Relaxed structures: Fm-3m Ag(110) on Fm-3m Rb2O(110)

8 cells of Ag(110) on 3 of Rb2O(110), with [001] along [1-1-2]; the film is strained by +0.6% and +0.6% in the plane and −0.3% along its normal. The learned potential PET-MAD placed the film on the substrate, for up to three pairs of terminations. DFT then relaxed up to 6 Å on each side of the interface, with the rest of the substrate held and the rest of the film rigid, and the same atoms of each slab alone.

The interface (Ag64O24Rb48), relaxed in r2SCAN+rVV10:
136
Lattice="4.7417 6.7058 0 -9.4834 6.7058 0 0 0 43.2" pbc="T T F"
Rb 0.004 1.752 6.923
Rb -4.745 4.96 6.924
Rb -0.004 4.96 6.924
Rb -4.737 8.457 6.923
Rb 0.004 8.457 6.923
Rb -4.745 11.666 6.924
O -2.38 3.351 7.287
O 2.362 3.351 7.287
O -2.38 10.057 7.287
O -4.747 6.706 9.236
O -0.006 6.706 9.236
O 4.736 6.706 9.236
Rb -7.115 5.045 9.419
Rb -2.374 5.045 9.419
Rb 2.368 5.045 9.419
Rb -7.112 8.366 9.423
Rb -2.371 8.366 9.423
Rb 2.371 8.366 9.423
Rb 0 1.676 11.797
O -2.371 3.353 11.797
O 2.371 3.353 11.797
Rb -4.742 5.029 11.797
Rb 0 5.029 11.797
Rb -4.742 8.382 11.797
Rb 0 8.382 11.797
O -2.371 10.059 11.797
Rb -4.742 11.735 11.797
O 0 0 14.168
Rb -2.371 1.676 14.168
Rb -7.113 5.029 14.168
Rb -2.371 5.029 14.168
Rb 2.371 5.029 14.168
O -4.742 6.706 14.168
O 0 6.706 14.168
Rb -7.113 8.382 14.168
Rb -2.371 8.382 14.168
Rb 0 1.676 16.539
O -2.371 3.353 16.539
O 2.371 3.353 16.539
Rb -4.742 5.029 16.539
Rb 0 5.029 16.539
Rb -4.742 8.382 16.539
Rb 0 8.382 16.539
O -2.371 10.059 16.539
Rb -4.742 11.735 16.539
O 0 0 18.91
Rb -2.371 1.676 18.91
Rb -7.113 5.029 18.91
Rb -2.371 5.029 18.91
Rb 2.371 5.029 18.91
O -4.742 6.706 18.91
O 0 6.706 18.91
Rb -7.113 8.382 18.91
Rb -2.371 8.382 18.91
Rb -4.735 11.771 21.12
O -2.372 10.171 21.199
Rb 0.01 1.678 21.299
O -2.398 3.144 21.321
Rb 0.029 4.984 21.323
Rb -4.591 8.412 21.348
Rb -0.185 8.406 21.328
O -7.116 10.038 21.279
Rb -4.689 5.029 21.373
O -3.8 6.776 23.285
Rb 2.657 4.746 23.634
Rb 2.272 7.939 23.599
O -4.714 13.319 23.687
Rb -2.122 4.59 23.777
Rb -7.226 8.125 23.788
Rb -3.015 10.978 23.756
O 0.255 6.062 23.923
Rb -1.666 7.854 24.654
Ag -4.723 6.336 25.06
Ag 0.015 0.214 25.918
Ag 0.362 5.539 26.058
Ag -4.541 3.844 26.398
Ag -4.629 8.863 26.419
Ag -2.221 2.218 26.535
Ag -6.861 5.504 26.518
Ag 2.616 3.817 26.556
Ag 0.188 3.003 27.576
Ag -2.092 4.786 27.619
Ag 2.569 6.372 27.693
Ag -7 7.987 27.676
Ag 0.166 8.002 27.71
Ag -2.197 9.661 27.726
Ag -4.494 11.389 27.701
Ag -4.488 6.376 27.789
Ag 0.176 0.495 29.022
Ag 0.222 5.499 29.063
Ag -2.154 7.195 29.143
Ag -4.52 3.826 29.212
Ag -4.545 8.87 29.227
Ag -2.16 2.172 29.256
Ag 2.566 3.833 29.265
Ag -6.925 5.515 29.266
Ag 0.2 2.997 30.581
Ag -2.139 4.703 30.579
Ag -4.523 6.352 30.619
Ag 2.575 6.357 30.608
Ag -6.938 8.022 30.599
Ag 0.194 7.997 30.602
Ag -2.16 9.693 30.616
Ag -4.55 11.408 30.617
Ag 0.205 0.487 32.067
Ag -2.166 2.163 32.067
Ag -4.537 3.84 32.067
Ag 2.576 3.84 32.067
Ag -6.908 5.516 32.067
Ag 0.205 5.516 32.067
Ag -2.166 7.192 32.067
Ag -4.537 8.869 32.067
Ag 0.206 3 33.482
Ag -2.165 4.676 33.482
Ag -4.536 6.353 33.482
Ag 2.576 6.353 33.482
Ag -6.907 8.029 33.482
Ag 0.205 8.029 33.482
Ag -2.165 9.706 33.482
Ag -4.536 11.382 33.482
Ag 0.205 0.484 34.98
Ag -2.166 2.16 34.98
Ag -4.537 3.837 34.98
Ag 2.576 3.837 34.98
Ag -6.908 5.513 34.98
Ag 0.205 5.513 34.98
Ag -2.166 7.19 34.98
Ag -4.537 8.866 34.98
Ag 0.203 2.998 36.287
Ag -2.168 4.674 36.287
Ag -4.539 6.351 36.287
Ag 2.574 6.351 36.287
Ag -6.91 8.027 36.287
Ag 0.203 8.027 36.287
Ag -2.168 9.704 36.287
Ag -4.539 11.38 36.287

The strained slab of Fm-3m Ag(110) alone (Ag64), relaxed in r2SCAN+rVV10:
64
Lattice="4.7417 6.7058 0 -9.4834 6.7058 0 0 0 23.04" pbc="T T F"
Ag 0.203 0.491 6.58
Ag -2.167 2.165 6.579
Ag -4.537 3.843 6.579
Ag 2.576 3.843 6.578
Ag -6.909 5.521 6.579
Ag 0.205 5.521 6.578
Ag -2.168 7.195 6.579
Ag -4.537 8.873 6.581
Ag 0.205 3.006 7.885
Ag -2.164 4.682 7.885
Ag -4.536 6.357 7.887
Ag 2.576 6.356 7.887
Ag -6.907 8.033 7.887
Ag 0.206 8.034 7.886
Ag -2.165 9.71 7.886
Ag -4.536 11.388 7.885
Ag 0.205 0.491 9.389
Ag -2.165 2.167 9.388
Ag -4.533 3.842 9.388
Ag 2.574 3.843 9.387
Ag -6.907 5.519 9.388
Ag 0.205 5.52 9.388
Ag -2.166 7.197 9.387
Ag -4.536 8.874 9.39
Ag 0.203 3.005 10.797
Ag -2.169 4.683 10.796
Ag -4.539 6.359 10.795
Ag 2.574 6.359 10.796
Ag -6.907 8.036 10.796
Ag 0.204 8.034 10.797
Ag -2.165 9.712 10.796
Ag -4.539 11.388 10.796
Ag 0.203 0.492 12.242
Ag -2.168 2.168 12.242
Ag -4.539 3.845 12.242
Ag 2.574 3.845 12.242
Ag -6.91 5.521 12.242
Ag 0.203 5.521 12.242
Ag -2.168 7.197 12.242
Ag -4.539 8.874 12.242
Ag 0.204 3.005 13.656
Ag -2.167 4.681 13.656
Ag -4.538 6.358 13.656
Ag 2.574 6.358 13.656
Ag -6.909 8.034 13.656
Ag 0.203 8.034 13.656
Ag -2.167 9.711 13.656
Ag -4.538 11.387 13.656
Ag 0.203 0.489 15.155
Ag -2.168 2.165 15.155
Ag -4.539 3.842 15.155
Ag 2.574 3.842 15.155
Ag -6.91 5.518 15.155
Ag 0.203 5.518 15.155
Ag -2.168 7.195 15.155
Ag -4.539 8.871 15.155
Ag 0.201 3.003 16.462
Ag -2.17 4.679 16.462
Ag -4.541 6.356 16.462
Ag 2.572 6.356 16.462
Ag -6.912 8.032 16.462
Ag 0.201 8.032 16.462
Ag -2.17 9.709 16.462
Ag -4.541 11.385 16.462
